Relaxed crystal structures

ScSn2Bi3 (R-3m), relaxed in r2SCAN+rVV10:
{"group": "R-3m", "cell": {"a": 4.621, "c": 29.364}, "sites": [["Sc", "3a", 0, 0, 0], ["Sn", "6c", 0, 0, 0.11], ["Bi", "3b", 0, 0, 0.5], ["Bi", "6c", 0, 0, 0.2855]]}

ScSn2Bi3 (P4/nmm), relaxed in r2SCAN+rVV10:
{"group": "P4/nmm", "origin": 2, "cell": {"a": 4.274, "c": 18.937}, "sites": [["Sc", "2c", 0.25, 0.25, 0.1029], ["Bi", "2c", 0.25, 0.25, 0.9362], ["Sn", "4f", 0.75, 0.25, 0.2245], ["Bi", "2c", 0.25, 0.25, 0.6522], ["Bi", "2c", 0.25, 0.25, 0.4655]]}

ScSn2Bi3 (P3m1), relaxed in r2SCAN+rVV10:
{"group": "P3m1", "cell": {"a": 4.474, "c": 145.4}, "sites": [["Bi", "1a", 0, 0, 0], ["Sc", "1b", "1/3", "2/3", 0.0122], ["Bi", "1c", "2/3", "1/3", 0.0227], ["Sc", "1a", 0, 0, 0.0343], ["Bi", "1b", "1/3", "2/3", 0.0452], ["Sc", "1c", "2/3", "1/3", 0.0566], ["Bi", "1a", 0, 0, 0.0677], ["Sc", "1b", "1/3", "2/3", 0.0789], ["Bi", "1c", "2/3", "1/3", 0.0901], ["Sc", "1a", 0, 0, 0.1013], ["Bi", "1b", "1/3", "2/3", 0.1126], ["Sc", "1c", "2/3", "1/3", 0.1238], ["Bi", "1a", 0, 0, 0.135], ["Sc", "1b", "1/3", "2/3", 0.1463], ["Bi", "1c", "2/3", "1/3", 0.1575], ["Sc", "1a", 0, 0, 0.1687], ["Bi", "1b", "1/3", "2/3", 0.18], ["Sc", "1c", "2/3", "1/3", 0.1912], ["Bi", "1a", 0, 0, 0.2024], ["Sc", "1b", "1/3", "2/3", 0.2137], ["Bi", "1c", "2/3", "1/3", 0.2249], ["Sc", "1a", 0, 0, 0.2362], ["Bi", "1b", "1/3", "2/3", 0.2474], ["Sc", "1c", "2/3", "1/3", 0.2587], ["Bi", "1a", 0, 0, 0.2698], ["Sc", "1b", "1/3", "2/3", 0.2813], ["Bi", "1c", "2/3", "1/3", 0.2915], ["Sn", "1c", "2/3", "1/3", 0.3111], ["Sn", "1b", "1/3", "2/3", 0.3182], ["Sn", "1b", "1/3", "2/3", 0.3376], ["Sn", "1c", "2/3", "1/3", 0.3448], ["Sn", "1c", "2/3", "1/3", 0.3641], ["Sn", "1a", 0, 0, 0.3712], ["Sn", "1a", 0, 0, 0.3905], ["Sn", "1b", "1/3", "2/3", 0.3976], ["Sn", "1b", "1/3", "2/3", 0.4169], ["Sn", "1c", "2/3", "1/3", 0.424], ["Sn", "1c", "2/3", "1/3", 0.4433], ["Sn", "1a", 0, 0, 0.4504], ["Sn", "1a", 0, 0, 0.4697], ["Sn", "1b", "1/3", "2/3", 0.4768], ["Sn", "1b", "1/3", "2/3", 0.4961], ["Sn", "1c", "2/3", "1/3", 0.5032], ["Sn", "1c", "2/3", "1/3", 0.5225], ["Sn", "1a", 0, 0, 0.5296], ["Sn", "1a", 0, 0, 0.5489], ["Sn", "1b", "1/3", "2/3", 0.556], ["Sn", "1b", "1/3", "2/3", 0.5754], ["Sn", "1c", "2/3", "1/3", 0.5824], ["Sn", "1c", "2/3", "1/3", 0.6018], ["Sn", "1a", 0, 0, 0.6088], ["Sn", "1a", 0, 0, 0.6282], ["Bi", "1b", "1/3", "2/3", 0.6376], ["Bi", "1c", "2/3", "1/3", 0.6553], ["Bi", "1a", 0, 0, 0.6664], ["Bi", "1b", "1/3", "2/3", 0.6834], ["Bi", "1c", "2/3", "1/3", 0.6946], ["Bi", "1a", 0, 0, 0.7114], ["Bi", "1b", "1/3", "2/3", 0.7226], ["Bi", "1c", "2/3", "1/3", 0.7394], ["Bi", "1a", 0, 0, 0.7506], ["Bi", "1b", "1/3", "2/3", 0.7673], ["Bi", "1c", "2/3", "1/3", 0.7785], ["Bi", "1a", 0, 0, 0.7953], ["Bi", "1b", "1/3", "2/3", 0.8065], ["Bi", "1c", "2/3", "1/3", 0.8233], ["Bi", "1a", 0, 0, 0.8345], ["Bi", "1b", "1/3", "2/3", 0.8512], ["Bi", "1c", "2/3", "1/3", 0.8624], ["Bi", "1a", 0, 0, 0.8791], ["Bi", "1b", "1/3", "2/3", 0.8904], ["Bi", "1c", "2/3", "1/3", 0.907], ["Bi", "1a", 0, 0, 0.9183], ["Bi", "1b", "1/3", "2/3", 0.9349], ["Bi", "1c", "2/3", "1/3", 0.9461], ["Bi", "1a", 0, 0, 0.9626], ["Bi", "1b", "1/3", "2/3", 0.9739], ["Sn", "1c", "2/3", "1/3", 0.9888]]}

ScSn2Bi3 (Pm), relaxed in r2SCAN+rVV10:
{"group": "Pm", "cell": {"a": 8.07, "b": 4.44, "c": 65.593, "beta": 91.25}, "sites": [["Sc", "1a", 0, 0, 0], ["Sc", "1a", 0.4999, 0, 0.0001], ["Bi", "1b", 0.252, 0.5, -0.0034], ["Bi", "1b", 0.7474, 0.5, -0.0025], ["Bi", "1a", 0.0095, 0, 0.0445], ["Bi", "1a", 0.5092, 0, 0.0449], ["Sc", "1b", 0.2596, 0.5, 0.0437], ["Sc", "1b", 0.7589, 0.5, 0.044], ["Sc", "1a", 0.0179, 0, 0.0902], ["Sc", "1a", 0.5176, 0, 0.0904], ["Bi", "1b", 0.2676, 0.5, 0.0895], ["Bi", "1b", 0.7677, 0.5, 0.0896], ["Bi", "1a", 0.0259, 0, 0.1357], ["Bi", "1a", 0.5259, 0, 0.1359], ["Sc", "1b", 0.2759, 0.5, 0.1351], ["Sc", "1b", 0.7758, 0.5, 0.1351], ["Sc", "1a", 0.0351, 0, 0.1814], ["Sc", "1a", 0.5328, 0, 0.1818], ["Bi", "1b", 0.284, 0.5, 0.1807], ["Bi", "1b", 0.7836, 0.5, 0.1805], ["Bi", "1a", 0.0436, 0, 0.2279], ["Bi", "1a", 0.5406, 0, 0.2286], ["Sc", "1b", 0.2913, 0.5, 0.2258], ["Sc", "1b", 0.7919, 0.5, 0.2248], ["Bi", "1b", 0.3018, 0.5, 0.2741], ["Bi", "1a", 0.8013, 0, 0.2737], ["Sn", "1b", 0.6314, 0.5, 0.2945], ["Sn", "1a", 0.133, 0, 0.2941], ["Sn", "1b", 0.6455, 0.5, 0.3376], ["Sn", "1a", 0.15, 0, 0.3372], ["Sn", "1b", 0.9781, 0.5, 0.3518], ["Sn", "1a", 0.4776, 0, 0.3527], ["Sn", "1b", 0.9849, 0.5, 0.395], ["Sn", "1a", 0.4851, 0, 0.3957], ["Sn", "1b", 0.314, 0.5, 0.4104], ["Sn", "1a", 0.8162, 0, 0.4102], ["Sn", "1b", 0.3219, 0.5, 0.4535], ["Sn", "1a", 0.8233, 0, 0.4533], ["Sn", "1b", 0.6527, 0.5, 0.4682], ["Sn", "1a", 0.1526, 0, 0.4685], ["Sn", "1b", 0.6602, 0.5, 0.5113], ["Sn", "1a", 0.1601, 0, 0.5116], ["Sn", "1b", 0.9899, 0.5, 0.5265], ["Sn", "1a", 0.4906, 0, 0.5264], ["Sn", "1b", 0.9968, 0.5, 0.5695], ["Sn", "1a", 0.4973, 0, 0.5695], ["Sn", "1b", 0.3273, 0.5, 0.5843], ["Sn", "1a", 0.8272, 0, 0.5845], ["Sn", "1b", 0.3373, 0.5, 0.6273], ["Sn", "1a", 0.8369, 0, 0.6275], ["Bi", "1b", 0.6685, 0.5, 0.6477], ["Bi", "1a", 0.1693, 0, 0.6477], ["Bi", "1b", 0.9966, 0.5, 0.6857], ["Bi", "1a", 0.4961, 0, 0.6858], ["Bi", "1b", 0.3295, 0.5, 0.71], ["Bi", "1a", 0.8305, 0, 0.71], ["Bi", "1b", 0.6586, 0.5, 0.7466], ["Bi", "1a", 0.158, 0, 0.7467], ["Bi", "1b", 0.9916, 0.5, 0.7711], ["Bi", "1a", 0.4929, 0, 0.771], ["Bi", "1b", 0.3209, 0.5, 0.8073], ["Bi", "1a", 0.8201, 0, 0.8075], ["Bi", "1b", 0.6533, 0.5, 0.8319], ["Bi", "1a", 0.1551, 0, 0.8317], ["Bi", "1b", 0.9851, 0.5, 0.8679], ["Bi", "1a", 0.4849, 0, 0.8682], ["Bi", "1b", 0.3171, 0.5, 0.8927], ["Bi", "1a", 0.8193, 0, 0.8922], ["Bi", "1b", 0.6504, 0.5, 0.9283], ["Bi", "1a", 0.1566, 0, 0.9288], ["Bi", "1b", -0.0178, 0.5, 0.9534], ["Bi", "1a", 0.4885, 0, 0.9526]]}

ScSn2Bi3 (P3m1), relaxed in r2SCAN+rVV10:
{"group": "P3m1", "cell": {"a": 4.469, "c": 146.952}, "sites": [["Bi", "1a", 0, 0, 0], ["Sc", "1b", "1/3", "2/3", 0.0116], ["Bi", "1c", "2/3", "1/3", 0.0228], ["Sc", "1b", "1/3", "2/3", 0.0345], ["Bi", "1a", 0, 0, 0.0459], ["Sc", "1b", "1/3", "2/3", 0.0574], ["Bi", "1c", "2/3", "1/3", 0.0689], ["Sc", "1b", "1/3", "2/3", 0.0804], ["Bi", "1a", 0, 0, 0.092], ["Sc", "1b", "1/3", "2/3", 0.1035], ["Bi", "1c", "2/3", "1/3", 0.115], ["Sc", "1b", "1/3", "2/3", 0.1265], ["Bi", "1a", 0, 0, 0.1381], ["Sc", "1b", "1/3", "2/3", 0.1496], ["Bi", "1c", "2/3", "1/3", 0.1611], ["Sc", "1b", "1/3", "2/3", 0.1727], ["Bi", "1a", 0, 0, 0.1842], ["Sc", "1b", "1/3", "2/3", 0.1957], ["Bi", "1c", "2/3", "1/3", 0.2072], ["Sc", "1b", "1/3", "2/3", 0.2188], ["Bi", "1a", 0, 0, 0.2303], ["Sc", "1b", "1/3", "2/3", 0.2418], ["Bi", "1c", "2/3", "1/3", 0.2534], ["Sc", "1b", "1/3", "2/3", 0.265], ["Bi", "1a", 0, 0, 0.2763], ["Sc", "1b", "1/3", "2/3", 0.2886], ["Bi", "1c", "2/3", "1/3", 0.2983], ["Sn", "1c", "2/3", "1/3", 0.3176], ["Sn", "1b", "1/3", "2/3", 0.3247], ["Sn", "1b", "1/3", "2/3", 0.3439], ["Sn", "1c", "2/3", "1/3", 0.351], ["Sn", "1c", "2/3", "1/3", 0.3701], ["Sn", "1a", 0, 0, 0.3771], ["Sn", "1a", 0, 0, 0.3963], ["Sn", "1b", "1/3", "2/3", 0.4033], ["Sn", "1b", "1/3", "2/3", 0.4224], ["Sn", "1c", "2/3", "1/3", 0.4294], ["Sn", "1c", "2/3", "1/3", 0.4486], ["Sn", "1a", 0, 0, 0.4556], ["Sn", "1a", 0, 0, 0.4747], ["Sn", "1b", "1/3", "2/3", 0.4817], ["Sn", "1b", "1/3", "2/3", 0.5009], ["Sn", "1c", "2/3", "1/3", 0.5078], ["Sn", "1c", "2/3", "1/3", 0.527], ["Sn", "1a", 0, 0, 0.534], ["Sn", "1a", 0, 0, 0.5532], ["Sn", "1b", "1/3", "2/3", 0.5602], ["Sn", "1b", "1/3", "2/3", 0.5793], ["Sn", "1c", "2/3", "1/3", 0.5863], ["Sn", "1c", "2/3", "1/3", 0.6055], ["Sn", "1a", 0, 0, 0.6125], ["Sn", "1a", 0, 0, 0.6316], ["Bi", "1b", "1/3", "2/3", 0.641], ["Bi", "1c", "2/3", "1/3", 0.6585], ["Bi", "1a", 0, 0, 0.6696], ["Bi", "1b", "1/3", "2/3", 0.6864], ["Bi", "1c", "2/3", "1/3", 0.6975], ["Bi", "1a", 0, 0, 0.7141], ["Bi", "1b", "1/3", "2/3", 0.7252], ["Bi", "1c", "2/3", "1/3", 0.7418], ["Bi", "1a", 0, 0, 0.7529], ["Bi", "1b", "1/3", "2/3", 0.7695], ["Bi", "1c", "2/3", "1/3", 0.7806], ["Bi", "1a", 0, 0, 0.7972], ["Bi", "1b", "1/3", "2/3", 0.8083], ["Bi", "1c", "2/3", "1/3", 0.8249], ["Bi", "1a", 0, 0, 0.836], ["Bi", "1b", "1/3", "2/3", 0.8525], ["Bi", "1c", "2/3", "1/3", 0.8636], ["Bi", "1a", 0, 0, 0.8802], ["Bi", "1b", "1/3", "2/3", 0.8913], ["Bi", "1c", "2/3", "1/3", 0.9078], ["Bi", "1a", 0, 0, 0.9189], ["Bi", "1b", "1/3", "2/3", 0.9354], ["Bi", "1c", "2/3", "1/3", 0.9465], ["Bi", "1a", 0, 0, 0.9629], ["Bi", "1b", "1/3", "2/3", 0.974], ["Sn", "1c", "2/3", "1/3", 0.9889]]}

ScSn2Bi3 (R3m), relaxed in r2SCAN+rVV10:
{"group": "R3m", "cell": {"a": 4.504, "c": 33.743}, "sites": [["Bi", "3a", 0, 0, 0], ["Sc", "3a", 0, 0, 0.3856], ["Bi", "3a", 0, 0, 0.76], ["Sn", "3a", 0, 0, 0.8443], ["Bi", "3a", 0, 0, 0.2183], ["Sn", "3a", 0, 0, 0.6184]]}

ScSn2Bi3 (P-3m1), relaxed in r2SCAN+rVV10:
{"group": "P-3m1", "cell": {"a": 4.298, "c": 11.229}, "sites": [["Sc", "1a", 0, 0, 0], ["Bi", "2d", "1/3", "2/3", 0.155], ["Sn", "2d", "2/3", "1/3", 0.3303], ["Bi", "1b", 0, 0, 0.5]]}

SnBi (P-3m1), relaxed in r2SCAN+rVV10:
{"group": "P-3m1", "cell": {"a": 4.546, "c": 8.071}, "sites": [["Sn", "2c", 0, 0, 0.1742], ["Bi", "2d", "1/3", "2/3", 0.3391]]}

ScSn2Bi3 (Pm), no spin, relaxed in r2SCAN+rVV10:
{"group": "Pm", "cell": {"a": 8.074, "b": 4.415, "c": 33.293, "beta": 88.16}, "sites": [["Sc", "1a", 0, 0, 0], ["Sc", "1a", 0.5001, 0, -0.001], ["Bi", "1b", 0.2483, 0.5, 0.996], ["Bi", "1b", 0.7537, 0.5, 0.9942], ["Bi", "1a", 0.9893, 0, 0.0882], ["Bi", "1a", 0.4903, 0, 0.0868], ["Sc", "1b", 0.2405, 0.5, 0.0879], ["Sc", "1b", 0.7392, 0.5, 0.0875], ["Sc", "1a", 0.9789, 0, 0.1755], ["Sc", "1a", 0.4783, 0, 0.1758], ["Bi", "1b", 0.2305, 0.5, 0.1795], ["Bi", "1b", 0.7259, 0.5, 0.1801], ["Bi", "1b", 0.966, 0.5, 0.2694], ["Bi", "1a", 0.4659, 0, 0.2705], ["Sn", "1b", 0.2877, 0.5, 0.31], ["Sn", "1a", 0.7858, 0, 0.3108], ["Sn", "1b", 0.2861, 0.5, 0.3948], ["Sn", "1a", 0.7816, 0, 0.3958], ["Sn", "1b", 0.6061, 0.5, 0.4258], ["Sn", "1a", 0.1072, 0, 0.4239], ["Sn", "1b", 0.5942, 0.5, 0.5106], ["Sn", "1a", 0.095, 0, 0.509], ["Sn", "1b", 0.9188, 0.5, 0.539], ["Sn", "1a", 0.4162, 0, 0.5397], ["Sn", "1b", 0.9101, 0.5, 0.6237], ["Sn", "1a", 0.408, 0, 0.6245], ["Bi", "1b", 0.2297, 0.5, 0.6649], ["Bi", "1a", 0.7321, 0, 0.6639], ["Bi", "1b", 0.5447, 0.5, 0.739], ["Bi", "1a", 0.043, 0, 0.7397], ["Bi", "1b", 0.8636, 0.5, 0.7881], ["Bi", "1a", 0.3665, 0, 0.7867], ["Bi", "1b", 0.1822, 0.5, 0.8589], ["Bi", "1a", 0.6868, 0, 0.86], ["Bi", "1b", 0.501, 0.5, 0.9087], ["Bi", "1a", 0.0083, 0, 0.9066]]}

ScSn2Bi3 (Pbam), relaxed in r2SCAN+rVV10:
{"group": "Pbam", "cell": {"a": 9.736, "b": 66.618, "c": 3.232}, "sites": [["Sc", "4g", 0.1365, 0.2379, 0], ["Sc", "4g", 0.1963, 0.604, 0], ["Sc", "4g", 0.1969, 0.8724, 0], ["Sn", "4h", 0.031, 0.8392, 0.5], ["Sn", "4h", 0.0304, 0.571, 0.5], ["Sn", "4h", 0.0302, 0.7949, 0.5], ["Sn", "4h", 0.0512, 0.115, 0.5], ["Sn", "4h", 0.0513, 0.3832, 0.5], ["Sn", "4h", 0.1109, 0.7488, 0.5], ["Bi", "4h", -0.0029, 0.4744, 0.5], ["Bi", "4h", 0.1442, 0.2822, 0.5], ["Bi", "4h", 0.1416, 0.0692, 0.5], ["Bi", "4h", 0.1416, 0.3373, 0.5], ["Bi", "4h", 0.1695, 0.9718, 0.5], ["Bi", "4h", 0.1649, 0.0181, 0.5], ["Bi", "4h", 0.2039, 0.6481, 0.5], ["Bi", "4h", 0.2049, 0.9167, 0.5], ["Bi", "4h", 0.2003, 0.7032, 0.5]]}
